Relaxed structures: amorphous W50B40Ni10

A learned potential made each cell by melting and quenching, and DFT then relaxed it at 0 K.

A cell of the glass, with its volume free (40 B, 10 Ni and 50 W atoms), relaxed in r2SCAN:
100
Lattice="10.4798 0 0 0 10.4798 0 0 0 10.4798" pbc="T T T"
B 1.112 0.968 0.059
W 4.897 3.515 0.17
W 4.236 6.093 0.32
W 2.756 9.766 0.404
B 2.099 6.68 0.497
W 0.503 8.267 0.631
Ni 2.611 2.145 0.851
B 0.621 5.935 0.897
W 6.868 10.423 0.857
W 10.249 3.682 1.012
B 5.36 1.607 1.339
B 9.244 9.913 1.318
B 8.428 4.795 1.496
B 5.918 4.859 1.543
B 6.097 6.575 1.637
W 5.04 8.523 1.605
W 2.316 4.769 1.742
W 7.394 2.753 1.806
W 7.991 7.999 1.834
W 0.581 0.789 2.163
Ni 2.433 7.473 2.432
B 1.947 9.42 2.476
W 10.089 6.24 2.719
W 4.57 3.139 2.816
Ni 3.114 0.502 2.916
B 2.309 2.437 2.905
B 9.167 4.094 2.901
W 8.211 0.12 3.234
W 10.344 8.872 3.187
W 5.574 0.616 3.331
W 7.308 5.34 3.303
W 4.405 5.917 3.324
B 6.266 7.37 3.293
B 6.543 9.111 3.326
Ni 0.694 3.691 3.415
B 6.635 2.988 3.913
B 2.714 3.984 3.861
W 4.381 8.598 4.088
W 9.092 2.398 4.293
B 5.633 4.368 4.483
B 10.176 0.319 4.558
Ni 1.435 1.521 4.585
B 3.255 2.384 4.65
W 1.827 5.898 4.596
W 8.21 7.909 4.639
B 7.037 1.532 4.821
W 1.963 8.915 4.828
B 0.03 7.314 4.897
W 9.561 5.161 5.057
Ni 3.661 0.326 5.348
Ni 5.17 2.274 5.332
B 0.415 3.226 5.315
W 6.108 6.458 5.515
W 3.784 4.417 5.79
W 8.237 0.077 5.955
W 7.144 3.824 6.005
W 5.789 9.464 6.094
B 9.439 3.379 6.373
B 9.57 6.951 6.403
B 1.307 7.332 6.392
W 10.294 9.126 6.399
W 3.735 7.25 6.498
B 1.912 10.46 6.535
B 6.617 1.45 6.622
W 0.106 1.424 6.693
Ni 1.072 4.126 6.871
B 4.971 0.874 6.978
W 2.928 2.032 7.049
B 1.984 5.835 6.953
B 2.017 8.825 7.112
B 5.625 7.766 7.539
W 7.818 7.909 7.47
W 9.071 5.198 7.742
W 8.376 2.318 8.017
W 5.95 5.454 7.954
B 9.204 0.183 8.071
W 5.512 2.775 8.089
W 3.819 9.78 8.067
W 3.333 4.716 8.34
Ni 10.328 7.458 8.343
W 6.785 0.074 8.548
B 4.459 6.957 8.676
W 0.871 10.047 8.752
W 2.334 7.517 8.93
W 1.018 2.563 8.969
B 7.617 6.146 8.998
B 3.38 2.615 9.223
W 0.876 5.263 9.345
B 2.642 0.987 9.355
B 9.603 3.625 9.379
W 8.927 9.152 9.703
W 6.457 7.746 9.881
Ni 4.658 1.059 9.961
B 6.723 1.919 10.003
W 7.554 4.081 10.001
B 4.161 8.244 9.958
B 5.13 9.638 10.036
B 2.576 3.85 10.231
W 9.228 1.377 10.43
W 9.095 6.335 10.469

A cell of the glass, with its volume free (40 B, 10 Ni and 50 W atoms), relaxed in r2SCAN:
100
Lattice="10.5106 0 0 0 10.5106 0 0 0 10.5106" pbc="T T T"
W 8.389 8.822 0.056
W 1.081 1.522 0.317
B 2.82 2.865 0.417
B 8.784 3.264 0.408
B 5.826 3.376 0.361
B 6.116 8.451 0.38
B 6.609 1.82 0.49
B 2.821 8.291 0.467
B 10.475 3.606 0.664
W 4.408 6.785 0.947
W 0.615 7.325 0.889
B 5.332 0.908 1.302
W 7.002 5.043 1.279
B 2.39 9.958 1.362
W 4.126 4.265 1.471
B 8.115 2.147 1.58
B 8.973 6.541 1.676
W 4.574 9.379 1.732
B 2.28 5.715 1.777
W 0.174 9.9 1.821
W 7.268 0.058 2.029
B 9.103 8.321 2.01
W 3.44 1.582 2.145
W 1.474 3.598 2.308
Ni 9.122 3.902 2.254
W 6.905 7.604 2.285
W 6.083 2.607 2.577
B 5.428 5.824 2.71
W 2.396 7.873 2.708
B 1.152 1.279 2.803
B 5.265 0.52 3.183
B 4.679 7.404 3.196
B 1.258 5.837 3.257
B 4.118 3.316 3.42
Ni 8.318 5.745 3.474
W 8.818 1.793 3.696
W 10.191 7.385 3.668
W 3.436 5.395 3.925
W 8.683 9.625 3.945
B 0.373 2.37 3.962
W 3.115 10.266 4.112
B 4.54 1.784 4.171
W 5.837 9.118 4.304
B 7.833 7.651 4.459
W 0.03 4.5 4.605
B 1.496 8.605 4.649
W 0.455 0.149 4.731
W 2.423 2.483 4.656
W 6.09 6.293 4.832
W 6.619 1.145 5.04
Ni 3.698 7.803 4.983
W 7.808 3.792 5.051
W 5.145 3.596 5.371
B 8.936 0.623 5.737
W 1.557 6.561 5.672
B 4.321 9.674 5.837
W 8.757 6.136 5.966
Ni 10.329 8.471 6.041
B 2.017 0.866 6.091
W 0.006 2.348 6.308
W 7.779 9.186 6.348
Ni 5.407 8.141 6.629
W 2.603 4.137 6.691
W 2.28 9.215 6.716
W 4.252 6.081 6.84
B 5.558 2.057 6.968
B 8.64 3.947 7.174
Ni 6.564 4.999 7.211
B 6.959 6.99 7.16
W 7.921 1.601 7.5
B 4.819 3.618 7.574
W 5.587 10.452 7.574
W 0.172 5.217 7.663
B 0.711 7.856 7.824
W 10.047 10.371 7.837
Ni 1.857 1.214 8.025
B 4.073 1.477 7.974
B 1.37 3.269 8.22
B 8.348 5.476 8.178
W 8.929 7.658 8.197
B 3.438 10.34 8.196
B 6.656 8.49 8.251
B 7.655 10.073 8.592
W 2.546 6.761 8.655
Ni 3.226 2.982 8.941
W 9.941 2.984 9.02
Ni 5.614 2.129 9.117
W 4.505 8.422 9.206
W 7.337 3.776 9.267
B 0.371 6.779 9.255
W 4.699 4.995 9.378
B 10.35 8.572 9.533
W 1.791 9.468 9.523
W 6.74 6.653 9.661
W 3.633 0.735 10.16
W 8.574 1.045 10.182
W 1.643 4.75 10.199
W 9.338 5.443 10.244
B 10.276 10.236 10.159
Ni 6.146 10.387 10.181

A cell of the glass, with its volume free (40 B, 10 Ni and 50 W atoms), relaxed in r2SCAN:
100
Lattice="10.5009 0 0 0 10.5009 0 0 0 10.5009" pbc="T T T"
B 9.432 7.954 0.248
Ni 2.63 8.637 0.179
W 0.106 9.859 0.302
Ni 9.904 5.846 0.544
Ni 5.133 9.174 0.708
W 2.865 0.692 0.794
B 1.591 2.811 1.072
W 6.07 3.07 1.15
B 5.774 5.6 1.077
B 6.908 0.728 1.193
B 1.698 7.377 1.322
B 8.726 0.285 1.429
W 7.639 7.099 1.367
B 4.257 4.633 1.486
W 1.992 5.093 1.547
Ni 10.457 1.691 1.672
W 4.071 7.011 1.827
W 8.997 3.806 1.868
B 7.144 5.015 1.985
W 10.01 7.748 2.457
W 5.044 0.572 2.559
W 1.982 9.409 2.647
W 7.325 9.447 2.624
W 3.302 2.904 2.65
B 0.847 3.294 2.686
W 7.803 1.717 2.961
Ni 10.446 5.246 3.001
B 2.832 0.836 3.164
B 7.183 3.761 3.217
Ni 5.47 4.884 3.194
B 3.449 5.196 3.238
W 9.834 10.365 3.372
B 5.522 2.582 3.477
W 1.853 6.97 3.582
W 6.059 7.539 3.673
B 3.824 8.417 3.683
W 7.953 5.737 4.022
Ni 1.258 1.753 4.138
B 3.593 10.074 4.068
B 0.494 8.67 4.366
B 5.988 1.177 4.508
W 1.656 4.403 4.612
W 8.576 8.588 4.838
W 9.469 3.56 4.865
B 0.902 10.278 4.93
Ni 4.009 4.005 4.966
Ni 7.654 0.338 5.051
W 4.024 6.624 5.096
W 3.839 1.527 5.166
B 6.086 5.475 5.246
W 10.174 6.593 5.169
W 6.509 3.28 5.34
W 5.355 9.463 5.292
W 2.509 8.875 5.738
B 1.88 6.598 5.862
W 9.842 1.115 5.952
B 1.819 0.6 6.161
B 0.72 3.013 6.215
B 2.857 5.228 6.374
W 6.529 7.263 6.461
B 8.112 2.623 6.6
B 8.665 7.282 6.691
W 6.038 0.986 6.92
B 4.417 8.056 6.913
W 8.098 5.048 6.992
B 4.67 2.71 7.103
W 4.999 4.913 7.117
B 1.071 7.696 7.104
W 0.597 5.243 7.157
W 8.217 9.567 7.343
B 1.036 1.666 7.389
W 2.544 3.4 7.503
B 9.941 8.018 7.494
B 8.304 1.392 7.82
W 0.673 9.887 7.764
W 3.249 0.846 8.027
W 2.902 6.753 7.993
W 9.753 3.126 8.055
B 5.112 6.982 8.216
W 6.606 3.075 8.436
W 5.663 9.227 8.434
B 6.465 5.821 8.494
B 7.184 0.531 8.794
W 8.345 7.16 8.908
B 9.336 0.192 9.004
B 9.703 5.269 9.02
W 0.607 7.335 9.349
B 2.042 10.065 9.44
W 0.926 1.731 9.67
W 1.361 4.58 9.663
B 3.878 9.888 9.68
W 4.388 5.341 9.815
W 5.415 1.042 10.025
Ni 6.024 7.231 10.042
B 9.762 3.796 10.2
W 7.597 4.835 10.201
W 8.425 1.866 10.341
W 3.571 2.967 10.28
W 7.729 9.477 10.312
B 2.574 6.582 10.355

A cell of the glass, with its volume free (40 B, 10 Ni and 50 W atoms), relaxed in r2SCAN:
100
Lattice="10.4777 0 0 0 10.4777 0 0 0 10.4777" pbc="T T T"
W 1.808 6.442 0.023
B 7.955 4.485 0.438
B 9.029 7.996 0.419
W 5.637 5.075 0.543
Ni 1.276 3.671 0.619
W 9.278 2.558 0.748
B 4.949 9.62 0.7
W 10.065 10.29 0.832
B 6.143 7.256 1.022
B 7.312 1.215 1.224
B 4.866 3.029 1.205
Ni 3.152 2.052 1.317
W 7.359 9.194 1.464
W 2.787 9.826 1.479
W 3.177 4.903 1.841
W 8.195 6.364 1.801
W 0.356 7.838 1.753
B 1.455 1.086 1.935
B 2.673 7.321 1.965
Ni 0.198 5.152 2.141
W 5.363 0.779 2.196
W 6.893 3.301 2.167
B 10.384 1.351 2.558
W 4.849 8.377 2.623
B 0.8 9.973 2.787
W 5.762 5.873 3.094
W 8.267 0.906 3.171
W 1.4 3.05 3.222
B 3.564 6.541 3.295
B 7.028 7.861 3.337
B 8.039 4.788 3.353
W 4.309 3.179 3.481
B 10.071 6.589 3.458
W 3.094 0.727 3.705
W 9.136 8.796 3.733
B 6.73 9.653 3.727
B 8.337 3.128 3.779
Ni 1.657 5.949 3.807
B 9.841 2.35 3.866
W 2.278 8.536 3.921
Ni 8.052 6.482 4.447
W 9.886 4.552 4.624
B 4.251 7.366 4.613
W 6.046 1.418 4.748
W 0.516 0.492 4.762
W 6.659 4.118 4.932
W 4.801 9.536 5.1
B 7.941 10.373 5.185
B 0.259 2.613 5.283
Ni 0.227 7.283 5.312
W 4.288 5.203 5.419
Ni 7.077 8.499 5.64
B 2.575 10.073 5.644
B 4.561 2.903 5.703
B 1.099 9.077 5.841
W 8.569 2.068 5.867
W 2.318 2.657 5.89
B 8.774 7.488 5.967
B 5.112 7.323 6.135
W 1.781 5.274 6.221
B 8.329 4.273 6.462
W 2.883 7.82 6.551
W 9.495 9.477 6.662
W 4.194 0.875 6.854
W 6.872 6.007 6.924
Ni 10.37 3.521 7.006
W 6.937 0.347 7.228
B 3.776 3.856 7.216
W 6.088 3.177 7.31
W 9.773 6.025 7.312
W 1.582 0.057 7.552
B 8.299 7.775 7.62
W 5.552 8.619 7.949
B 0.955 2.234 7.989
W 4.434 5.86 8.14
B 1.481 6.458 8.063
B 2.64 1.974 8.166
B 3.342 9.092 8.338
B 5.489 1.448 8.593
W 9.417 1.363 8.566
W 8.423 3.999 8.639
W 1.904 4.238 8.63
B 2.384 7.695 8.735
B 6.316 4.809 8.866
B 10.452 9.968 8.951
W 10.317 7.767 9.144
W 8.222 9.378 9.182
B 0.035 3.217 9.368
W 4.15 3.151 9.476
W 7.406 6.72 9.535
W 3.766 0.388 9.563
Ni 1.697 9.214 9.869
Ni 6.237 0.152 10
W 6.752 2.63 10.022
W 1.382 1.383 10.06
B 3.605 5.281 10.108
B 6.159 8.581 10.115
B 8.2 0.808 10.322
W 9.935 5.355 10.262
W 4.114 7.701 10.266

A cell of the glass, with its volume free (40 B, 10 Ni and 50 W atoms), relaxed in r2SCAN:
100
Lattice="10.4751 0 0 0 10.4751 0 0 0 10.4751" pbc="T T T"
W 0.959 6.573 0.049
W 6.878 4.063 0.12
W 1.806 9.371 0.055
W 2.468 4.318 0.742
W 4.528 6.078 0.673
W 10.052 3.895 0.86
B 6.322 10.41 0.943
B 3.642 0.207 0.98
W 7.811 1.495 1.034
B 4.736 3.729 0.977
W 4.975 8.7 1.017
W 9.788 9.69 1.029
B 1.326 2.532 1.341
B 2.874 7.765 1.294
Ni 1.692 0.679 1.695
B 5.982 2.754 1.888
B 6.908 7.009 1.943
B 0.874 5.451 1.989
W 9.036 6.044 2.039
B 2.526 6.199 2.005
W 7.537 9.056 2.129
W 3.568 2.23 2.306
W 0.778 7.843 2.298
W 6.352 4.967 2.546
W 9.974 1.615 2.647
B 5.367 7.028 2.827
W 5.709 0.649 2.896
B 9.285 3.855 2.944
B 0.822 9.987 2.916
W 3.2 9.519 3.046
B 8.044 0.464 3.343
W 1.308 3.65 3.302
B 5.485 8.775 3.316
B 2.858 7.3 3.421
W 3.931 5.195 3.531
B 5.327 3.143 3.581
W 7.496 2.583 3.821
Ni 1.391 6.067 3.931
B 8.103 4.762 3.964
B 9.993 7.173 4.038
W 9.562 9.358 4.059
W 7.529 6.986 4.186
B 3.847 0.785 4.384
W 1.613 0.969 4.384
B 10.021 3.093 4.456
B 4.897 9.852 4.671
Ni 9.864 5.342 4.754
W 3.559 2.943 4.994
W 4.619 7.547 4.964
W 1.484 8.379 5.008
W 7.067 9.45 5.038
B 2.241 4.741 5.113
W 9.255 1.226 5.292
W 6.188 4.508 5.356
W 5.547 1.316 5.881
Ni 8.713 3.742 5.927
B 8.17 5.662 5.922
B 7.529 2.248 6.159
W 1.02 3.201 6.293
W 9.377 7.578 6.304
B 8.998 9.747 6.342
W 3.306 9.776 6.274
B 2.859 7.423 6.427
W 3.748 5.351 6.607
W 0.657 0.052 6.658
W 1.121 5.943 6.788
B 4.912 3.392 6.92
W 6.528 6.872 7.038
B 7.711 8.938 7.245
Ni 7.609 0.468 7.308
B 4.254 7.933 7.339
Ni 5.693 9.37 7.257
W 3.259 1.984 7.506
B 5.82 4.782 7.598
W 9.485 2.177 7.801
B 2.259 4.118 8.133
W 8.279 4.981 8.137
B 5.618 0.731 8.216
B 1.131 1.68 8.213
W 6.702 2.706 8.189
W 1.614 8.254 8.15
B 2.046 0.108 8.398
B 8.195 7.844 8.426
Ni 9.867 6.854 8.722
W 9.698 9.554 8.663
Ni 0.359 4.504 8.778
Ni 2.754 5.874 9.037
W 4.369 3.962 9.143
B 5.977 5.659 9.108
Ni 5.085 7.57 9.101
W 4.04 9.919 9.137
B 8.409 0.951 9.333
W 7.043 9.624 9.579
B 8.587 2.792 9.761
W 2.614 1.772 10.045
B 3.229 7.722 9.958
W 10.457 1.461 10.241
B 9.208 5.626 10.215
W 7.402 6.955 10.28
W 5.26 1.591 10.366

A cell of the glass, with its volume free (40 B, 10 Ni and 50 W atoms), relaxed in r2SCAN:
100
Lattice="10.4802 0 0 0 10.4802 0 0 0 10.4802" pbc="T T T"
B 7.594 2.476 0.012
W 1.735 3.802 0.304
B 8.097 5.299 0.429
B 8.046 7.149 0.545
W 2.521 6.314 0.595
W 9.58 3.45 0.694
B 4.565 7.584 0.684
Ni 6.206 6.113 0.807
B 6.534 10.157 0.829
Ni 4.352 4.267 0.951
B 2.347 8.687 1.023
W 5.507 1.852 1.106
W 4.363 9.835 1.194
B 0.663 9.514 1.284
W 8.084 0.914 1.732
B 4.416 6.081 1.7
W 0.31 1.266 1.874
W 7.071 3.889 1.852
B 0.428 5.148 1.861
W 2.971 2.186 1.999
W 6.846 8.384 2.247
B 0.898 3.495 2.364
W 0.885 7.366 2.398
B 6.057 0.124 2.537
W 8.703 6.164 2.49
W 2.2 10.048 2.848
W 9.577 9.301 2.927
B 4.864 3.316 2.976
W 2.712 4.833 3.012
W 3.605 7.64 2.989
W 9.276 3.176 3.362
W 5.817 5.746 3.402
B 4.949 9.433 3.365
W 6.8 2.07 3.828
B 9.219 0.928 3.863
W 4.384 1.033 3.896
W 1.322 2.311 4.212
B 3.374 3.025 4.187
B 9.956 7.626 4.24
B 0.56 0.16 4.341
B 2.058 6.485 4.257
W 0.065 5.493 4.45
W 7.194 10.007 4.408
Ni 5.491 8.045 4.678
W 7.919 7.364 4.946
B 2.339 0.24 5.008
W 7.871 4.582 5.036
W 1.544 8.503 5.013
W 5.052 3.881 5.227
W 3.853 6.339 5.502
B 10.197 3.446 5.621
B 6.083 6.028 5.625
Ni 8.615 1.881 5.676
W 9.502 9.764 5.665
B 6.823 2.868 6.035
W 2.053 4.187 5.97
B 1.469 6.365 6.043
W 3.384 1.824 6.286
B 6.123 9.078 6.256
W 6.02 0.791 6.402
Ni 10.194 7.447 6.369
W 3.738 9.577 6.416
W 0.669 1.306 6.577
B 7.372 5.98 6.804
W 9.644 5.259 7.194
Ni 2.686 7.389 7.238
B 8.184 0.674 7.283
B 5.43 2.849 7.286
B 0.351 3.418 7.333
B 5.711 5.46 7.43
Ni 5.627 7.512 7.354
B 7.218 2.123 7.648
Ni 7.475 4.029 7.59
Ni 4.03 4.289 7.55
W 7.996 8.905 7.725
W 0.913 9.261 7.74
B 9.678 0.122 7.882
B 2.435 0.367 7.964
B 5.616 9.565 8.013
B 9.64 7.224 8.341
Ni 1.853 5.286 8.401
W 9.314 2.281 8.528
W 2.067 2.613 8.493
W 4.48 1.117 8.744
B 0.269 4.132 8.978
W 7.442 6.171 8.957
B 2.391 7.048 9.046
W 3.599 8.882 9.183
W 4.473 6.092 9.279
W 7.019 0.625 9.351
W 5.799 3.518 9.466
B 7.923 4.026 9.699
B 8.856 8.031 9.701
W 6.321 8.399 9.919
W 0.744 8.223 10.019
B 0.387 1.861 10.094
W 10.102 5.972 10.24
W 9.648 10.368 10.177
W 2.074 0.394 10.346
B 3.589 2.504 10.283
